Relaxed structures: I41/amd Sn(110) on Pm-3m Ni3Si(111)

8 cells of Sn(110) on 5 of Ni3Si(111), with [1-1-1] along [1-21]; the film is strained by +2.9% and −4.3% in the plane and +1.0% along its normal. The learned potential PET-MAD placed the film on the substrate, for up to three pairs of terminations. DFT then relaxed up to 6 Å on each side of the interface, with the rest of the substrate held and the rest of the film rigid, and the same atoms of each slab alone.

The interface (Ni90Si30Sn48), relaxed in r2SCAN+rVV10:
168
Lattice="0 8.4701 0 -12.2255 -4.235 0 0 0 35.84" pbc="T T F"
Ni -12.223 -2.803 6.635
Si -9.781 -2.818 6.644
Ni -11.01 -0.71 6.633
Ni -8.538 -0.71 6.64
Ni -6.12 -0.71 6.633
Ni -3.648 -0.71 6.64
Ni -9.778 1.432 6.635
Si -7.336 1.417 6.644
Ni -4.888 1.432 6.635
Si -2.446 1.417 6.644
Ni -10.983 3.525 6.64
Ni -8.565 3.525 6.633
Ni -6.093 3.525 6.64
Ni -3.675 3.525 6.633
Ni -1.203 3.525 6.64
Ni -7.333 5.667 6.635
Si -4.891 5.652 6.644
Ni -2.443 5.667 6.635
Si -0.001 5.652 6.644
Ni -1.23 7.761 6.633
Ni -11.01 -3.525 8.619
Si -12.222 -1.409 8.58
Ni -9.781 -1.407 8.617
Si -7.331 -1.409 8.58
Ni -4.891 -1.407 8.617
Ni -11.007 0.707 8.614
Ni -8.565 0.71 8.619
Ni -6.117 0.707 8.614
Ni -3.675 0.71 8.619
Ni -1.227 0.707 8.614
Si -9.777 2.826 8.58
Ni -7.336 2.828 8.617
Si -4.886 2.826 8.58
Ni -2.446 2.828 8.617
Ni -8.562 4.942 8.614
Ni -6.12 4.945 8.619
Ni -3.672 4.942 8.614
Ni -1.23 4.945 8.619
Si -2.441 7.061 8.58
Ni -0.001 7.063 8.617
Ni -11.005 -2.114 10.592
Ni -8.557 -2.118 10.59
Ni -6.115 -2.114 10.592
Si -9.779 0.002 10.6
Ni -7.338 -0.001 10.59
Si -4.889 0.002 10.6
Ni -2.447 -0.001 10.59
Si 0.001 0.002 10.6
Ni -11.002 2.117 10.59
Ni -8.56 2.121 10.592
Ni -6.112 2.117 10.59
Ni -3.67 2.121 10.592
Ni -1.222 2.117 10.59
Ni -9.783 4.234 10.59
Si -7.334 4.237 10.6
Ni -4.893 4.234 10.59
Si -2.444 4.237 10.6
Ni -0.002 4.234 10.59
Ni -3.667 6.352 10.59
Ni -1.225 6.356 10.592
Si -9.786 -2.813 12.533
Si -7.335 1.413 12.549
Si -4.883 5.652 12.539
Ni -11.011 -0.694 12.592
Ni -8.548 -0.694 12.602
Ni -6.111 -0.704 12.591
Ni -3.659 -0.712 12.604
Si -12.223 1.418 12.557
Ni -9.775 1.419 12.612
Ni -4.885 1.411 12.601
Si -2.443 1.412 12.553
Ni -0.015 1.425 12.598
Ni -11.008 3.524 12.597
Ni -8.561 3.53 12.581
Ni -6.107 3.527 12.585
Ni -3.659 3.528 12.589
Ni -1.216 3.536 12.607
Ni -7.33 5.66 12.567
Ni -2.427 5.657 12.598
Ni -1.226 7.771 12.616
Ni -11 -3.504 14.537
Ni -8.565 4.977 14.515
Ni -6.107 4.967 14.532
Ni -3.666 4.961 14.543
Ni -9.792 -1.402 14.551
Si -7.329 -1.403 14.621
Ni -4.902 -1.42 14.582
Ni -11.019 0.718 14.597
Ni -8.548 0.724 14.615
Ni -6.133 0.704 14.574
Ni -3.652 0.699 14.586
Ni -1.238 0.716 14.613
Ni -12.223 2.82 14.607
Si -9.767 2.828 14.612
Ni -7.338 2.82 14.555
Si -4.883 2.82 14.567
Ni -2.436 2.81 14.582
Ni -1.202 4.951 14.61
Si -0.003 2.841 14.653
Si -2.437 7.066 14.658
Si -2.448 4.231 16.448
Si -7.333 4.253 16.393
Si -12.21 -4.199 16.454
Si -9.774 0.013 16.465
Si -4.888 -0.005 16.459
Ni -4.888 4.214 16.508
Ni -9.761 4.289 16.511
Ni -10.987 -2.112 16.584
Ni -8.575 -2.087 16.555
Ni -6.071 2.116 16.578
Ni -3.672 2.12 16.604
Ni -10.943 2.151 16.644
Ni -3.7 6.332 16.595
Ni -12.186 0.034 16.74
Ni -7.317 0.015 16.678
Ni -2.469 0.004 16.73
Ni -1.23 2.135 16.689
Ni -8.498 2.168 16.685
Ni -6.129 6.318 16.663
Ni -1.201 6.365 16.682
Sn -11.974 -1.589 18.817
Sn -7.568 -1.496 18.792
Sn -7.024 1.51 18.837
Sn -9.514 3.417 18.801
Sn -5.182 4.949 18.84
Sn -2.659 6.726 18.802
Sn -2.697 1.672 18.86
Sn -12.021 1.778 18.898
Sn -11.966 -3.871 20.796
Sn -2.905 3.994 20.752
Sn -9.093 -2.792 20.962
Sn -9.171 1.337 21.102
Sn -5.73 2.831 21.098
Sn -5.602 -1.309 21.153
Sn -2.74 -0.227 21.223
Sn -12.113 0.23 21.32
Sn -7.335 4.372 23.036
Sn -7.297 0.105 23.132
Sn -1.215 2.169 23.061
Sn -10.365 3.247 23.107
Sn -4.183 5.394 23.139
Sn -10.158 -1 23.185
Sn -4.307 1.23 23.22
Sn -1.184 6.488 23.153
Sn -10.364 -3.071 25.24
Sn -7.307 -2.012 25.24
Sn -4.251 -0.953 25.24
Sn -1.194 0.106 25.24
Sn -10.364 1.165 25.24
Sn -7.307 2.223 25.24
Sn -4.251 3.282 25.24
Sn -1.194 4.341 25.24
Sn -11.903 -1.491 27.323
Sn -8.847 -0.432 27.323
Sn -5.79 0.626 27.323
Sn -2.734 1.685 27.323
Sn -11.903 2.744 27.323
Sn -8.847 3.803 27.323
Sn -5.79 4.861 27.323
Sn -2.734 5.92 27.323
Sn -11.893 -3.61 29.397
Sn -8.837 -2.551 29.397
Sn -5.781 -1.492 29.397
Sn -2.724 -0.434 29.397
Sn -11.893 0.625 29.397
Sn -8.837 1.684 29.397
Sn -5.781 2.743 29.397
Sn -2.724 3.801 29.397

The strained slab of I41/amd Sn(110) alone (Sn48), relaxed in r2SCAN+rVV10:
48
Lattice="0 8.4701 0 -12.2255 -4.235 0 0 0 24" pbc="T T F"
Sn -11.361 -1.612 6.757
Sn -8.304 -0.555 6.756
Sn -5.248 0.504 6.756
Sn -2.192 1.562 6.756
Sn -11.361 2.621 6.756
Sn -8.305 3.681 6.756
Sn -5.249 4.739 6.756
Sn -2.192 5.798 6.756
Sn -9.244 -2.779 8.735
Sn -6.187 -1.72 8.735
Sn -3.131 -0.661 8.735
Sn -0.075 0.398 8.734
Sn -9.245 1.456 8.734
Sn -6.188 2.515 8.734
Sn -3.132 3.574 8.734
Sn -0.075 4.633 8.735
Sn -9.996 -0.815 10.916
Sn -6.94 0.243 10.916
Sn -3.883 1.302 10.916
Sn -0.827 2.361 10.916
Sn -9.997 3.42 10.916
Sn -6.941 4.478 10.916
Sn -3.884 5.537 10.916
Sn -0.828 6.596 10.916
Sn -10.444 -2.956 13.027
Sn -7.388 -1.897 13.027
Sn -4.332 -0.838 13.027
Sn -1.275 0.22 13.027
Sn -10.444 1.279 13.027
Sn -7.388 2.338 13.027
Sn -4.332 3.397 13.027
Sn -1.275 4.455 13.027
Sn -11.984 -1.376 15.11
Sn -8.928 -0.318 15.11
Sn -5.871 0.741 15.11
Sn -2.815 1.8 15.11
Sn -11.984 2.859 15.11
Sn -8.928 3.917 15.11
Sn -5.871 4.976 15.11
Sn -2.815 6.035 15.11
Sn -11.974 -3.495 17.184
Sn -8.918 -2.437 17.184
Sn -5.862 -1.378 17.184
Sn -2.805 -0.319 17.184
Sn -11.974 0.74 17.184
Sn -8.918 1.799 17.184
Sn -5.862 2.857 17.184
Sn -2.805 3.916 17.184
